Relaxed structures from a DFT study of Al on Hf's site in a stack of amorphous HfO2 between TaN(001) electrodes

They can include metastable forms and reference structures, such as a clean host or a free molecule. Learned potentials proposed many of the starting structures, and made any amorphous part.

A periodic cell (AlHf56N65O114Ta65, net moment 0.9 μB), relaxed in r2SCAN:
301
Lattice="11.2093 0 0 0 11.2093 0 0.0931 0.4669 27.5963" pbc="T T T"
Ta 7.069 1.61 0.006
Ta 8.618 4.026 0.004
Ta 3.028 0.745 0.112
Ta 4.722 3.133 0.124
N 11.002 4.542 0.061
Ta 6.359 5.643 0.073
N 8.436 6.287 0.069
Ta 10.55 6.938 0.081
Ta 8.239 8.537 0.051
Ta 0.994 9.35 0.078
Ta 9.791 10.913 0.074
N 0.739 0.277 0.175
N 9.336 1.96 0.206
Ta 0.387 2.395 0.229
Ta 1.986 4.881 0.191
Ta 3.604 7.539 0.227
N 5.811 8.046 0.151
Ta 5.399 10.43 0.166
N 7.612 10.647 0.176
N 3.304 9.771 0.26
Ta 2.349 2.926 2.134
N 8.887 4.219 2.092
Ta 3.99 5.491 2.099
Ta 1.636 7.194 2.103
N 7.975 8.341 2.073
Ta 5.001 1.163 2.174
Ta 6.735 3.684 2.159
N 6.209 5.854 2.193
Ta 10.15 8.914 2.181
N 9.683 11.208 2.239
N 2.741 0.807 2.259
Ta 9.182 2.139 2.314
N 0.209 2.343 2.349
N 4.531 3.338 2.304
Ta 8.409 6.26 2.27
N 10.627 6.736 2.257
N 1.229 9.263 2.272
N 5.551 10.194 2.256
Ta 0.62 0.11 2.398
N 7.157 1.48 2.422
N 1.855 5.059 2.443
N 3.728 7.697 2.433
Ta 5.874 8.025 2.439
Ta 3.365 9.901 2.448
Ta 7.685 10.485 2.386
Ta 10.956 4.553 2.466
N 4.212 5.34 4.323
Ta 7.972 8.497 4.295
Ta 2.854 0.567 4.423
N 4.949 1.158 4.427
Ta 0.169 2.595 4.441
N 6.755 3.817 4.362
Ta 8.96 4.15 4.38
Ta 6.28 6.015 4.389
Ta 10.521 6.627 4.433
N 1.524 7.228 4.401
Ta 9.859 10.953 4.434
N 9.273 1.885 4.517
N 2.386 2.883 4.494
N 10.154 8.786 4.542
Ta 1.063 9.445 4.484
Ta 5.374 10.212 4.453
N 0.709 0.462 4.59
Ta 2.086 5.119 4.618
N 8.411 6.316 4.604
Ta 3.779 7.479 4.589
N 7.588 10.656 4.645
Ta 7.086 1.598 4.688
Ta 4.663 3.272 4.652
N 11.129 4.653 4.741
N 5.837 8.137 4.736
N 3.24 9.609 4.656
N 8.029 8.401 6.36
N 2.949 0.833 6.582
N 0.152 2.341 6.631
N 8.786 4.276 6.593
Ta 4.024 5.575 6.63
N 6.271 5.802 6.631
N 0.988 9.173 6.604
Ta 5.08 1.268 6.72
Ta 9.2 2.105 6.703
N 4.426 3.427 6.747
Ta 6.732 3.615 6.661
N 1.879 4.879 6.701
N 10.647 6.719 6.66
Ta 1.647 7.057 6.694
N 5.378 10.254 6.697
N 9.757 11.056 6.667
Ta 0.811 0.2 6.791
N 7.243 1.291 6.813
N 3.71 7.793 6.755
Ta 3.115 9.899 6.792
Ta 2.269 2.796 6.94
Ta 5.951 8.04 6.892
Ta 10.92 4.528 6.983
Ta 8.41 6.411 6.994
Ta 10.04 8.844 6.974
Ta 7.617 10.37 7.034
Ta 2.793 0.749 8.829
Ta 4.719 3.218 8.819
Ta 1.989 5.17 8.825
N 4.137 5.461 8.845
N 1.611 7.243 8.833
Ta 1.003 9.324 8.8
N 4.965 1.021 8.927
Ta 7.036 1.713 8.885
N 9.29 1.965 8.86
Ta 0.245 2.525 8.874
N 6.803 3.824 8.858
Ta 9.024 4.132 8.926
Ta 6.271 5.987 8.874
Ta 10.56 6.802 8.916
Ta 3.951 7.643 8.891
Ta 5.46 10.033 8.915
Ta 9.835 11.037 8.864
N 0.67 0.354 9.005
N 3.212 9.753 8.998
N 2.489 2.962 9.154
Ta 8.022 8.47 9.249
N 7.601 10.707 9.176
N 11.143 4.713 9.259
N 8.45 6.277 9.287
N 10.118 8.902 9.324
N 5.976 8.023 9.688
O 1.119 9.288 10.842
O 6.871 1.45 10.893
O 3.042 0.801 10.967
O 0.344 2.588 11.018
O 9.188 4.154 10.995
O 1.991 5.145 10.967
O 6.372 5.732 11.017
O 3.679 7.696 10.996
O 5.049 10.148 11.027
O 9.771 11.231 11.02
O 4.636 3.114 11.073
O 10.483 6.798 11.085
Hf 2.486 2.961 11.346
Hf 7.82 10.808 11.311
Hf 8.362 5.954 11.527
Hf 3.001 9.75 11.453
Hf 11.119 4.716 11.638
Hf 10.481 8.976 11.58
Hf 5.05 1.015 11.754
Hf 5.724 7.653 11.756
Hf 2.786 6.394 12.542
Hf 10.867 1.316 12.56
Hf 5.392 4.209 12.824
O 4.732 6.131 12.797
O 7.51 7.329 12.846
O 0.072 10.537 12.813
O 6.448 11.167 12.8
O 2.43 8.359 12.936
O 3.169 4.224 13.047
O 1.803 1.882 13.059
O 7.356 4.283 13.135
O 9.659 5.465 13.137
O 3.39 10.723 13.221
O 8.977 1.697 13.259
O 0.983 5.679 13.32
O 8.694 9.997 13.253
O 5.012 2.197 13.458
O 10.878 3.339 13.452
O 10.609 8.132 13.504
O 5.299 8.56 13.636
Hf 1.598 3.735 14.199
Hf 8.961 3.705 14.186
Hf 7.635 0.454 14.309
Hf 7.275 8.375 14.542
Hf 3.513 8.8 14.597
Hf 10.488 9.898 14.585
Hf 2.389 0.603 14.677
O 0.204 0.922 14.653
Hf 10.85 6.474 14.675
O 3.012 6.873 14.926
O 5.307 4.32 14.995
O 1.668 9.889 15.075
O 7.064 2.075 15.296
O 6.606 10.132 15.322
O 2.832 2.619 15.374
O 4.238 0.42 15.527
Hf 4.886 2.398 15.611
O 9.493 5.256 15.632
O 9.095 11.324 15.632
O 9.02 8.67 15.697
O 0.863 4.939 15.805
O 6.731 6.966 15.752
O 0.611 7.611 16.047
O 9.528 2.746 16.055
Hf 10.855 1.199 16.547
Hf 5.98 5.393 16.563
O 10.882 10.264 16.607
O 3.651 9.296 16.655
Hf 2.211 6.225 16.813
O 1.658 0.652 17.005
Hf 5.449 10.572 16.991
Hf 1.363 9.34 17.101
O 5.721 1.425 17.235
O 7.237 3.881 17.221
O 4.197 5.952 17.18
Hf 7.816 1.827 17.321
Hf 10.308 4.405 17.346
O 0.523 2.859 17.523
Hf 9.035 9.764 17.48
O 7.379 10.908 17.699
O 4.636 3.479 17.962
O 9.55 0.668 18.073
O 2.244 7.745 18.065
O 5.659 8.883 18.271
Al 1.701 1.816 18.398
O 8.919 5.526 18.474
O 0.111 5.916 18.464
O 9.288 3.075 18.631
O 2.373 4.976 18.567
O 10.826 8.742 18.573
O 8.244 8.271 18.653
O 4.361 11.076 18.669
O 6.258 5.788 18.755
Hf 3.726 8.985 18.914
O 1.931 10.059 18.975
Hf 4.892 1.741 19.177
Hf 4.281 5.064 19.208
O 6.989 2.211 19.273
Hf 7.561 4.252 19.273
Hf 9.768 7.126 19.399
O 4.238 7.162 19.63
O 0.58 1.329 19.67
O 2.906 2.138 19.695
Hf 6.458 7.693 19.718
Hf 9.777 1.503 19.974
Hf 1.315 5.595 20.167
O 10.211 10.703 20.336
Hf 0.702 9.586 20.432
O 5.444 3.792 20.706
O 8.03 6.703 20.791
O 0.717 3.839 20.918
O 1.637 7.627 20.864
O 8.253 0.689 21.025
O 5.41 0.897 21.001
O 8.419 3.506 21.013
O 10.619 5.959 21.034
O 4.106 9.269 20.987
O 7.015 9.323 21.023
O 3.212 5.325 21.078
O 10.215 8.466 21.113
Hf 1.48 1.885 21.457
O 5.623 6.881 21.511
Hf 8.836 10.045 21.667
Hf 6.947 2.007 21.763
O 10.611 1.99 21.839
Hf 3.556 7.414 21.819
O 1.571 10.899 21.757
Hf 10.081 4.151 22.02
Hf 5.501 10.319 22.104
Hf 4.496 4.269 22.583
O 2.87 2.942 22.661
Hf 7.213 6.884 22.702
Hf 10.446 7.264 22.756
O 9.148 5.732 23.149
O 6.771 11.512 23.132
O 8.702 8.422 23.185
O 9.687 11.035 23.22
O 5.78 2.682 23.325
O 6.468 5.084 23.348
O 2.606 8.607 23.329
O 8.678 2.762 23.395
O 3.9 6.097 23.39
O 5.912 8.58 23.429
O 4.116 11.087 23.409
O 11.181 3.734 23.63
O 0.762 6.307 23.612
O 1.137 1.277 23.652
Hf 2.232 10.611 23.787
O 11.221 8.854 23.864
Hf 10.307 1.668 24.017
Hf 2.255 2.795 24.716
Hf 7.405 3.797 24.698
Hf 5.352 1.119 24.788
O 4.039 3.862 24.758
Hf 9.59 9.714 24.832
Hf 1.533 7.787 25.015
Hf 11.103 5.033 25.25
O 3.091 1.148 25.361
Hf 4.185 5.803 25.414
Hf 5.846 8.594 25.439
O 7.177 1.914 25.491
O 9.889 0.472 25.611
O 9.139 4.473 25.581
O 2.004 5.506 25.645
O 6.131 6.565 25.566
O 3.745 7.863 25.639
O 7.852 8.999 25.633
O 1.651 9.818 25.582
O 10.779 7.002 25.668
O 5.509 10.55 25.709
O 0.452 2.923 25.755
N 6.644 4.166 26.675
N 10.353 9.386 26.746
N 5.073 1.669 26.845
N 2.638 3.298 27.396
N 1.609 7.585 27.436
N 4.25 5.795 27.527

A periodic cell (AlHf56N65O114Ta65, net moment 0.9 μB), relaxed in r2SCAN:
301
Lattice="11.2093 0 0 0 11.2093 0 0.0931 0.4669 27.5963" pbc="T T T"
Ta 7.059 1.605 0.015
Ta 8.607 4.014 -0.002
N 10.987 4.526 0.046
Ta 8.226 8.528 0.047
Ta 2.999 0.733 0.134
Ta 4.714 3.138 0.133
Ta 6.351 5.636 0.066
N 8.425 6.278 0.062
Ta 10.535 6.931 0.068
N 5.792 8.047 0.14
Ta 1.004 9.325 0.074
Ta 9.783 10.898 0.073
N 0.722 0.257 0.191
N 9.314 1.947 0.205
Ta 0.352 2.376 0.22
Ta 1.969 4.819 0.167
Ta 3.575 7.527 0.207
Ta 5.387 10.416 0.166
N 7.598 10.641 0.178
N 3.292 9.759 0.25
Ta 1.593 7.2 2.039
Ta 2.326 2.923 2.136
N 8.886 4.21 2.086
Ta 3.975 5.478 2.082
N 7.955 8.328 2.068
Ta 4.99 1.146 2.176
Ta 6.725 3.681 2.158
N 6.194 5.849 2.187
Ta 10.135 8.905 2.195
N 9.668 11.203 2.234
N 2.72 0.795 2.262
Ta 9.166 2.13 2.315
N 0.191 2.324 2.336
N 4.519 3.323 2.309
Ta 8.397 6.247 2.261
N 10.61 6.723 2.251
N 1.213 9.256 2.299
N 5.546 10.18 2.255
Ta 0.597 0.092 2.4
N 7.142 1.472 2.422
N 1.849 5.078 2.433
N 3.696 7.676 2.421
Ta 5.853 8.013 2.434
Ta 3.358 9.881 2.446
Ta 7.678 10.475 2.382
Ta 10.959 4.543 2.455
N 4.19 5.336 4.315
Ta 7.964 8.486 4.292
Ta 2.849 0.56 4.415
N 4.942 1.151 4.417
Ta 0.16 2.586 4.43
N 6.74 3.808 4.363
Ta 8.948 4.145 4.374
Ta 6.26 6.005 4.386
Ta 10.514 6.622 4.432
N 1.515 7.215 4.386
Ta 5.354 10.203 4.448
Ta 9.846 10.941 4.432
N 9.266 1.879 4.519
N 2.376 2.877 4.493
Ta 1.047 9.437 4.505
N 0.701 0.454 4.584
Ta 4.644 3.265 4.649
Ta 2.069 5.109 4.62
N 8.395 6.308 4.596
Ta 3.771 7.477 4.578
N 10.143 8.773 4.561
N 7.573 10.646 4.639
Ta 7.078 1.592 4.687
N 11.114 4.644 4.737
N 5.832 8.132 4.729
N 3.22 9.604 4.661
N 8.017 8.393 6.357
N 2.939 0.826 6.579
N 0.14 2.332 6.625
N 8.773 4.266 6.587
Ta 4.011 5.566 6.63
N 6.259 5.795 6.627
N 0.98 9.163 6.622
Ta 5.072 1.261 6.706
Ta 9.19 2.096 6.705
Ta 6.72 3.607 6.663
N 1.862 4.87 6.703
N 10.638 6.708 6.661
Ta 1.638 7.048 6.692
N 3.7 7.787 6.747
N 5.367 10.246 6.692
N 9.746 11.049 6.668
Ta 0.8 0.194 6.781
N 7.234 1.287 6.817
N 4.415 3.419 6.75
Ta 3.106 9.894 6.801
Ta 2.254 2.788 6.935
Ta 5.939 8.032 6.888
Ta 10.904 4.516 6.983
Ta 8.399 6.403 6.989
Ta 10.029 8.835 6.976
Ta 7.606 10.363 7.03
Ta 2.785 0.739 8.825
Ta 4.71 3.213 8.819
Ta 1.986 5.168 8.822
N 4.133 5.452 8.846
N 1.604 7.236 8.836
Ta 0.991 9.31 8.811
N 4.951 1.018 8.902
Ta 7.018 1.702 8.891
N 9.277 1.956 8.865
Ta 0.235 2.517 8.874
N 6.795 3.815 8.86
Ta 9.015 4.121 8.926
Ta 6.266 5.978 8.873
Ta 10.551 6.808 8.918
Ta 3.942 7.634 8.885
Ta 5.453 10.029 8.911
Ta 9.817 11.033 8.867
N 0.656 0.339 8.997
N 3.203 9.746 9.008
N 2.48 2.954 9.149
Ta 8.01 8.462 9.241
N 7.587 10.697 9.179
N 11.138 4.713 9.251
N 8.445 6.269 9.282
N 10.104 8.906 9.334
N 5.965 8.015 9.678
O 6.842 1.432 10.897
O 1.112 9.291 10.856
O 3.041 0.793 10.961
O 0.338 2.586 11.02
O 9.186 4.152 10.994
O 1.992 5.138 10.961
O 6.374 5.726 11.014
O 3.681 7.689 10.988
O 5.067 10.149 11.027
O 9.746 11.213 11.025
O 4.628 3.105 11.084
O 10.476 6.8 11.08
Hf 2.483 2.961 11.346
Hf 7.79 10.794 11.325
Hf 3.009 9.748 11.444
Hf 8.365 5.954 11.526
Hf 11.117 4.719 11.634
Hf 10.468 8.998 11.594
Hf 5.03 1.011 11.803
Hf 5.731 7.645 11.75
Hf 2.79 6.396 12.535
Hf 10.872 1.333 12.582
Hf 5.392 4.204 12.842
O 4.734 6.13 12.797
O 0.059 10.562 12.825
O 6.444 11.172 12.832
O 7.511 7.315 12.851
O 2.462 8.369 12.932
O 1.812 1.883 13.053
O 3.164 4.231 13.05
O 9.666 5.471 13.125
O 7.356 4.282 13.152
O 8.67 9.977 13.247
O 3.427 10.746 13.209
O 8.976 1.702 13.275
O 0.986 5.688 13.304
O 5.007 2.212 13.484
O 10.884 3.347 13.462
O 10.613 8.149 13.504
O 5.319 8.566 13.62
Hf 1.602 3.735 14.211
Hf 8.968 3.714 14.203
Hf 7.638 0.477 14.333
Hf 7.288 8.394 14.532
Hf 3.543 8.793 14.597
Hf 10.478 9.928 14.6
Hf 2.412 0.601 14.677
O 0.242 0.949 14.687
Hf 10.86 6.484 14.66
O 3.024 6.887 14.928
O 5.304 4.335 15.012
O 1.693 9.869 15.045
O 7.029 2.061 15.338
O 2.83 2.611 15.37
O 6.583 10.131 15.354
O 4.269 0.449 15.537
O 9.519 5.257 15.608
O 9.108 11.289 15.602
Hf 4.876 2.431 15.667
O 9.028 8.669 15.697
O 0.896 4.982 15.783
O 6.739 6.996 15.757
O 0.624 7.624 16.048
O 9.464 2.733 16.063
Hf 10.968 1.266 16.615
Hf 5.994 5.423 16.568
O 10.89 10.261 16.614
O 3.681 9.299 16.667
Hf 2.214 6.24 16.823
O 1.736 0.507 16.999
Hf 5.46 10.635 16.992
Hf 1.36 9.332 17.053
O 7.242 3.919 17.236
O 4.21 6.006 17.175
O 5.733 1.464 17.304
Hf 10.341 4.399 17.335
Hf 7.846 1.886 17.356
O 0.433 2.909 17.444
Hf 9.041 9.793 17.465
O 7.395 10.965 17.697
O 9.59 0.687 18.041
O 4.606 3.523 17.959
O 2.236 7.782 18.085
O 5.652 9.058 18.368
O 8.94 5.576 18.462
O 0.126 5.948 18.472
O 2.391 5.029 18.569
O 8.244 8.289 18.633
O 10.85 8.762 18.601
O 4.076 11.278 18.552
Al 2.284 0.709 18.723
O 9.305 3.115 18.703
O 6.265 5.824 18.75
Hf 3.723 8.971 18.904
O 1.928 10.114 19.012
Hf 4.954 1.893 19.223
Hf 4.285 5.122 19.209
O 6.993 2.325 19.315
Hf 7.619 4.345 19.306
Hf 9.782 7.16 19.405
O 0.772 1.185 19.629
O 4.269 7.2 19.613
Hf 6.478 7.73 19.722
Hf 10.024 1.495 19.889
O 3.02 1.925 19.954
Hf 1.32 5.611 20.166
O 10.245 10.692 20.36
Hf 0.677 9.57 20.521
O 5.33 3.784 20.658
O 8.386 0.78 20.828
O 8.026 6.697 20.779
O 5.52 0.851 20.944
O 0.744 3.834 20.884
O 1.658 7.649 20.877
O 4.121 9.294 20.966
O 7.036 9.293 21.005
O 8.325 3.67 21.113
O 3.218 5.379 21.076
O 10.631 5.966 21.051
O 10.198 8.479 21.149
Hf 1.554 1.951 21.47
O 5.627 6.871 21.507
Hf 7.067 1.969 21.697
Hf 8.782 10.179 21.702
O 10.648 2.022 21.803
Hf 3.567 7.435 21.849
O 1.6 10.883 21.8
Hf 10.09 4.152 22.016
Hf 5.538 10.316 22.084
Hf 4.553 4.263 22.564
O 2.888 3.041 22.72
Hf 7.224 6.888 22.702
Hf 10.434 7.278 22.783
O 7.099 11.331 22.867
O 9.156 5.735 23.171
O 8.682 8.435 23.205
O 9.814 11.053 23.217
O 5.848 2.6 23.266
O 6.473 5.07 23.349
O 2.644 8.659 23.338
O 8.735 2.735 23.409
O 3.902 6.067 23.396
O 5.886 8.571 23.422
O 4.2 11.169 23.394
O 1.202 1.34 23.633
O 11.231 3.768 23.619
O 0.792 6.362 23.634
Hf 2.3 10.688 23.795
O 11.206 8.861 23.889
Hf 10.379 1.681 24.039
Hf 7.414 3.761 24.677
Hf 2.254 2.913 24.753
O 4.187 3.783 24.82
Hf 9.574 9.74 24.829
Hf 5.26 1.217 24.864
Hf 1.514 7.864 25.015
Hf 11.091 5.038 25.247
O 3.073 1.193 25.362
Hf 4.21 5.775 25.403
Hf 5.831 8.615 25.437
O 7.134 1.894 25.482
O 9.868 0.483 25.618
O 9.131 4.447 25.579
O 2.017 5.207 25.591
O 6.124 6.575 25.561
O 3.727 7.832 25.623
O 7.831 9.015 25.637
O 1.655 9.878 25.567
O 0.393 2.857 25.745
O 10.765 6.989 25.664
O 5.5 10.588 25.679
N 6.655 4.156 26.67
N 10.347 9.379 26.736
N 5.042 1.664 26.894
N 1.606 7.533 27.35
N 2.625 3.255 27.418
N 4.232 5.781 27.512

A periodic cell (Hf57N65O114Ta65), relaxed in r2SCAN:
301
Lattice="11.2093 0 0 0 11.2093 0 0.0931 0.4669 27.5963" pbc="T T T"
Ta 7.067 1.606 0.027
Ta 8.615 4.022 0.017
Ta 3.026 0.72 0.122
Ta 4.718 3.127 0.124
N 10.99 4.538 0.058
Ta 6.358 5.642 0.086
N 8.43 6.283 0.068
Ta 10.537 6.939 0.082
N 5.802 8.039 0.149
Ta 8.233 8.529 0.055
Ta 0.998 9.334 0.091
Ta 9.788 10.908 0.087
N 0.733 0.269 0.179
N 9.327 1.96 0.213
Ta 0.368 2.378 0.229
Ta 1.977 4.852 0.181
Ta 3.589 7.541 0.226
Ta 5.4 10.418 0.172
N 7.606 10.645 0.177
N 3.299 9.758 0.259
Ta 2.347 2.912 2.116
N 8.881 4.218 2.107
Ta 3.975 5.476 2.098
Ta 1.612 7.192 2.07
N 7.952 8.335 2.07
Ta 4.988 1.142 2.188
Ta 6.73 3.676 2.162
N 6.201 5.845 2.204
Ta 10.141 8.901 2.204
N 9.678 11.215 2.237
N 2.727 0.791 2.259
Ta 9.176 2.133 2.326
N 0.207 2.332 2.346
N 4.529 3.319 2.305
Ta 8.406 6.261 2.268
N 10.621 6.725 2.256
N 1.227 9.252 2.297
N 5.56 10.181 2.254
Ta 0.61 0.092 2.39
N 7.15 1.466 2.424
N 1.848 5.052 2.43
N 3.71 7.678 2.429
Ta 5.859 8.014 2.443
Ta 3.368 9.883 2.446
Ta 7.695 10.472 2.381
Ta 10.955 4.544 2.464
N 4.2 5.315 4.32
Ta 7.975 8.466 4.295
Ta 2.844 0.545 4.415
Ta 0.165 2.577 4.439
N 6.757 3.812 4.358
Ta 8.96 4.127 4.386
Ta 6.267 5.996 4.396
Ta 10.522 6.609 4.433
N 1.527 7.205 4.386
Ta 5.373 10.176 4.442
Ta 9.855 10.924 4.427
N 4.941 1.119 4.454
N 9.267 1.856 4.517
N 2.384 2.86 4.468
Ta 1.063 9.426 4.501
N 0.699 0.443 4.577
Ta 4.67 3.244 4.629
Ta 2.072 5.094 4.609
N 8.407 6.288 4.603
Ta 3.783 7.461 4.579
N 10.155 8.759 4.561
N 7.585 10.632 4.633
Ta 7.072 1.591 4.678
N 11.124 4.633 4.739
N 5.844 8.116 4.735
N 3.24 9.591 4.653
N 8.028 8.373 6.358
N 2.945 0.805 6.574
N 0.157 2.315 6.626
Ta 6.736 3.587 6.647
N 8.786 4.25 6.602
Ta 4.02 5.548 6.622
N 6.27 5.774 6.629
N 0.989 9.142 6.612
Ta 9.206 2.083 6.693
N 4.431 3.402 6.718
N 1.876 4.848 6.688
N 10.648 6.69 6.663
Ta 1.651 7.024 6.678
N 3.712 7.767 6.74
N 5.378 10.226 6.693
N 9.756 11.028 6.661
Ta 0.812 0.172 6.778
Ta 5.072 1.24 6.75
N 7.243 1.268 6.79
Ta 3.121 9.876 6.788
Ta 2.277 2.769 6.919
Ta 5.953 8.01 6.89
Ta 10.919 4.503 6.981
Ta 8.408 6.384 6.994
Ta 10.037 8.814 6.977
Ta 7.618 10.345 7.02
Ta 2.806 0.719 8.828
N 9.293 1.933 8.843
Ta 4.703 3.184 8.808
N 6.801 3.783 8.844
Ta 1.987 5.131 8.811
N 4.138 5.426 8.83
N 1.611 7.206 8.813
Ta 1.011 9.297 8.793
Ta 7.047 1.681 8.864
Ta 0.243 2.491 8.863
Ta 9.03 4.104 8.939
Ta 6.276 5.945 8.865
Ta 10.564 6.755 8.921
Ta 3.954 7.605 8.872
Ta 5.472 9.994 8.907
Ta 9.838 10.998 8.856
N 0.679 0.321 8.991
N 4.979 0.978 8.98
N 3.221 9.716 8.989
N 2.481 2.924 9.139
Ta 8.027 8.431 9.245
N 7.608 10.671 9.165
N 11.147 4.672 9.253
N 8.448 6.241 9.298
N 10.128 8.861 9.315
N 5.98 7.974 9.668
O 1.143 9.215 10.83
O 6.919 1.436 10.871
O 2.005 5.135 10.929
O 3.044 0.74 10.954
O 0.324 2.53 10.994
O 4.649 3.107 11.022
O 9.181 4.096 10.992
O 6.361 5.681 11.032
O 3.698 7.653 10.963
O 5.07 10.09 11.017
O 9.759 11.21 11.002
O 10.495 6.769 11.088
Hf 7.82 10.777 11.3
Hf 2.447 2.957 11.371
Hf 3.019 9.703 11.44
Hf 10.504 8.898 11.546
Hf 5.069 1.005 11.644
Hf 8.38 5.888 11.553
Hf 11.16 4.635 11.681
Hf 5.75 7.65 11.746
Hf 10.85 1.271 12.527
Hf 2.798 6.337 12.46
Hf 5.415 4.24 12.717
O 4.738 6.153 12.812
O 0.049 10.474 12.762
O 6.43 11.166 12.77
O 7.515 7.301 12.864
O 2.476 8.275 12.925
O 1.792 1.817 13.044
O 3.232 4.204 13.022
O 7.374 4.305 13.114
O 8.962 1.66 13.231
O 9.679 5.428 13.152
O 3.371 10.649 13.205
O 1.025 5.666 13.344
O 8.656 10.006 13.289
O 5.074 2.198 13.365
O 10.856 3.283 13.481
O 10.579 8.097 13.516
O 5.315 8.564 13.624
Hf 1.609 3.705 14.138
Hf 8.948 3.668 14.199
Hf 7.611 0.462 14.281
Hf 7.243 8.377 14.542
Hf 10.442 9.877 14.542
Hf 2.357 0.532 14.615
O 0.139 0.82 14.594
Hf 3.519 8.761 14.598
Hf 10.871 6.434 14.669
O 5.302 4.332 14.977
O 1.63 9.751 14.984
O 3.02 6.903 15.073
O 7.143 2.167 15.215
O 2.856 2.547 15.318
O 4.269 0.401 15.429
Hf 4.899 2.379 15.421
O 6.573 10.153 15.355
O 9.549 5.212 15.648
O 8.966 8.705 15.703
O 9.013 11.374 15.689
O 6.688 6.993 15.781
O 0.908 4.896 15.857
O 9.583 2.744 16.08
O 0.57 7.566 16.093
Hf 10.856 1.169 16.504
Hf 5.953 5.395 16.552
O 10.826 10.238 16.574
O 1.679 0.401 16.705
O 3.648 9.367 16.688
Hf 2.199 6.23 16.886
Hf 1.328 9.32 17.009
Hf 5.413 10.692 16.956
O 5.741 1.546 17.159
O 7.262 3.926 17.217
O 4.204 5.969 17.24
Hf 7.846 1.867 17.258
Hf 10.456 4.381 17.333
O 0.662 2.643 17.523
Hf 8.981 9.821 17.46
O 7.343 11.002 17.72
O 9.586 0.697 18.087
O 4.621 3.544 18.13
O 2.228 7.831 18.1
O 9.002 5.584 18.385
O 5.603 9.16 18.406
Hf 2.067 1.286 18.496
O 0.186 5.927 18.48
O 4.053 11.466 18.493
O 8.22 8.312 18.632
O 10.83 8.772 18.59
O 9.431 3.152 18.667
O 2.423 5.021 18.655
O 6.3 5.848 18.765
Hf 3.674 9.07 18.92
O 1.851 10.279 18.924
Hf 5.046 1.919 19.243
O 7.101 2.284 19.226
Hf 7.671 4.344 19.225
Hf 4.333 5.168 19.293
Hf 9.782 7.171 19.375
O 4.26 7.281 19.6
Hf 6.457 7.78 19.706
O 0.637 1.323 19.808
Hf 9.796 1.544 19.988
O 3.051 2.143 20.081
Hf 1.346 5.654 20.221
O 10.211 10.739 20.345
Hf 0.684 9.638 20.47
O 5.458 3.788 20.759
O 8.038 6.744 20.751
O 1.677 7.713 20.867
O 8.282 0.746 21.039
O 5.542 0.899 20.978
O 8.417 3.572 21.014
O 0.76 3.903 20.997
O 10.625 6.016 21.024
O 7.03 9.349 21.044
O 4.081 9.375 20.982
O 3.25 5.422 21.125
O 10.231 8.516 21.136
O 5.629 6.913 21.475
Hf 1.512 2.009 21.601
Hf 8.842 10.099 21.696
Hf 7.018 2.072 21.838
O 1.552 10.912 21.815
O 10.596 2.063 21.863
Hf 3.584 7.5 21.866
Hf 10.075 4.209 22.019
Hf 5.522 10.378 22.113
Hf 4.525 4.306 22.627
Hf 7.224 6.916 22.677
O 2.856 3.08 22.825
Hf 10.445 7.308 22.776
O 9.127 5.786 23.128
O 8.691 8.464 23.187
O 9.716 11.079 23.233
O 6.813 11.52 23.164
O 5.773 2.691 23.348
O 6.483 5.111 23.331
O 8.625 2.768 23.395
O 3.928 6.136 23.418
O 5.878 8.583 23.418
O 2.624 8.66 23.356
O 4.126 11.161 23.39
O 0.769 6.354 23.611
O 1.153 1.354 23.692
O 11.105 3.784 23.654
Hf 2.247 10.675 23.817
O 11.207 8.886 23.892
Hf 10.309 1.73 24.052
Hf 7.378 3.826 24.731
Hf 5.36 1.134 24.814
Hf 9.578 9.758 24.85
Hf 2.299 2.866 24.873
O 4.152 3.872 24.872
Hf 1.515 7.841 25.033
Hf 11.092 5.051 25.274
O 3.095 1.141 25.384
Hf 4.176 5.832 25.438
Hf 5.847 8.595 25.439
O 7.177 1.931 25.509
O 9.879 0.5 25.626
O 9.119 4.484 25.582
O 2 5.392 25.619
O 6.127 6.56 25.573
O 3.734 7.884 25.645
O 7.845 9.008 25.634
O 1.645 9.855 25.592
O 10.766 7.011 25.665
O 5.491 10.545 25.705
O 0.4 2.91 25.755
N 6.653 4.164 26.709
N 10.349 9.393 26.752
N 5.076 1.656 26.862
N 2.624 3.266 27.349
N 1.604 7.559 27.391
N 4.242 5.791 27.538
